Relaxed structures: R-3c Fe2O3(0001) on R-3c Ga2O3(0001)

1 cell of Fe2O3(0001) on 1 of Ga2O3(0001), with [11-20] along [1-210]; the film is strained by −0.1% and −0.1% in the plane and +0.1% along its normal. The learned potential PET-MAD placed the film on the substrate, for up to three pairs of terminations. DFT then relaxed up to 6 Å on each side of the interface, with the rest of the substrate held and the rest of the film rigid, and the same atoms of each slab alone.

The interface (20 Fe, 16 Ga and 54 O atoms), relaxed in r2SCAN+rVV10:
90
Lattice="4.9855 0 0 -2.4927 4.3175 0 0 0 51.84" pbc="T T F"
Ga 0 2.878 6.652
O 1.554 0.06 6.787
O 4.155 1.317 6.788
O 1.766 2.94 6.786
Ga 2.492 1.438 7.676
Ga 4.985 0 8.029
O 3.268 0.106 9.026
O 0.952 1.434 9.027
O 3.258 2.776 9.026
Ga -0.001 2.879 9.883
Ga 2.493 1.44 10.445
O -0.756 1.568 11.277
O 1.513 2.878 11.277
O -0.756 4.188 11.277
Ga 0 0 12.101
Ga 0 2.878 12.689
O 3.473 0 13.513
O 0.756 1.31 13.513
O -1.736 3.008 13.513
Ga 2.493 1.439 14.338
Ga 0 0 14.926
O 1.736 0.129 15.75
O 4.005 1.439 15.75
O 1.736 2.749 15.75
Ga 0 2.878 16.575
Ga 2.493 1.439 17.163
O 0.757 1.57 17.98
O -1.513 2.878 17.98
O 0.756 4.189 17.98
Ga 0.001 0.001 18.786
Ga 0 2.88 19.393
O 1.515 0.005 20.203
O 4.225 1.311 20.203
O 1.739 3.006 20.202
Ga 2.493 1.441 21.03
Ga 0.001 0.002 21.6
O 3.255 0.117 22.421
O 0.965 1.444 22.421
O 3.26 2.763 22.421
Ga 0.001 2.881 23.226
Fe 2.493 1.442 23.883
O -0.755 1.568 24.673
O 1.516 2.883 24.674
O -0.759 4.192 24.673
Fe 0 0.003 25.512
Fe 0 2.881 26.125
O 3.456 0.003 26.961
O 0.766 1.327 26.961
O -1.728 2.995 26.961
Fe 2.493 1.442 27.797
Fe 0 0.003 28.41
O 1.725 0.15 29.253
O 3.996 1.422 29.254
O 1.759 2.753 29.253
Fe 0.001 2.881 30.067
Fe 2.493 1.442 30.712
O 0.736 1.57 31.526
O -1.502 2.9 31.527
O 0.768 4.174 31.527
Fe 0.001 0.003 32.371
Fe 0.001 2.881 32.977
O -0.734 1.314 33.822
O 1.725 3.028 33.822
O -0.989 4.301 33.822
Fe 2.494 1.442 34.636
Fe 0.001 0.003 35.281
O 3.228 0.131 36.095
O 0.991 1.46 36.096
O 3.261 2.735 36.096
Fe 0.001 2.881 36.94
Fe 2.493 1.442 37.546
O -0.768 1.589 38.391
O 1.503 2.862 38.391
O -0.734 4.192 38.391
Fe 0.001 0.003 39.205
Fe 0.001 2.881 39.85
O 3.484 0.021 40.664
O 0.768 1.296 40.664
O 3.228 3.009 40.664
Fe 2.493 1.442 41.504
Fe 0 0.003 42.051
O 1.728 0.104 42.916
O 4.036 1.449 42.916
O 1.718 2.776 42.918
Fe 0.001 2.881 43.915
Fe 2.494 1.442 44.268
O 0.832 1.565 45.157
O -1.554 2.821 45.157
O 0.727 4.26 45.157
Fe 0.001 0.003 45.29

The strained slab of R-3c Fe2O3(0001) alone (20 Fe and 30 O atoms), relaxed in r2SCAN+rVV10:
50
Lattice="4.9855 0 0 -2.4927 4.3175 0 0 0 34.56" pbc="T T F"
Fe 2.494 1.442 6.677
O -0.74 1.501 6.987
O 1.567 2.93 6.987
O -0.824 4.213 6.987
Fe 0.001 0.003 7.889
Fe 0.001 2.881 8.297
O 0.772 1.355 9.266
O -1.707 2.977 9.266
O 0.938 4.312 9.266
Fe 2.494 1.442 10.13
Fe 0.001 0.003 10.728
O 1.725 0.15 11.573
O 3.997 1.423 11.574
O 1.76 2.754 11.573
Fe 0.002 2.882 12.387
Fe 2.494 1.443 13.032
O 0.736 1.57 13.846
O -1.501 2.9 13.847
O 0.769 4.174 13.847
Fe 0.002 0.003 14.691
Fe 0.001 2.882 15.297
O -0.733 1.314 16.142
O 1.725 3.029 16.142
O -0.989 4.301 16.143
Fe 2.494 1.442 16.956
Fe 0.001 0.003 17.601
O 3.229 0.131 18.415
O 0.992 1.461 18.416
O 3.262 2.735 18.416
Fe 0.001 2.881 19.26
Fe 2.494 1.442 19.866
O -0.767 1.589 20.711
O 1.504 2.862 20.712
O -0.733 4.193 20.711
Fe 0.002 0.003 21.525
Fe 0.001 2.882 22.17
O 3.484 0.022 22.984
O 0.769 1.296 22.984
O 3.229 3.01 22.984
Fe 2.493 1.442 23.824
Fe 0.001 0.004 24.372
O 1.728 0.104 25.236
O 4.037 1.45 25.236
O 1.718 2.777 25.238
Fe 0.002 2.882 26.235
Fe 2.495 1.443 26.588
O 0.832 1.565 27.477
O -1.553 2.821 27.477
O 0.727 4.26 27.477
Fe 0.001 0.003 27.61
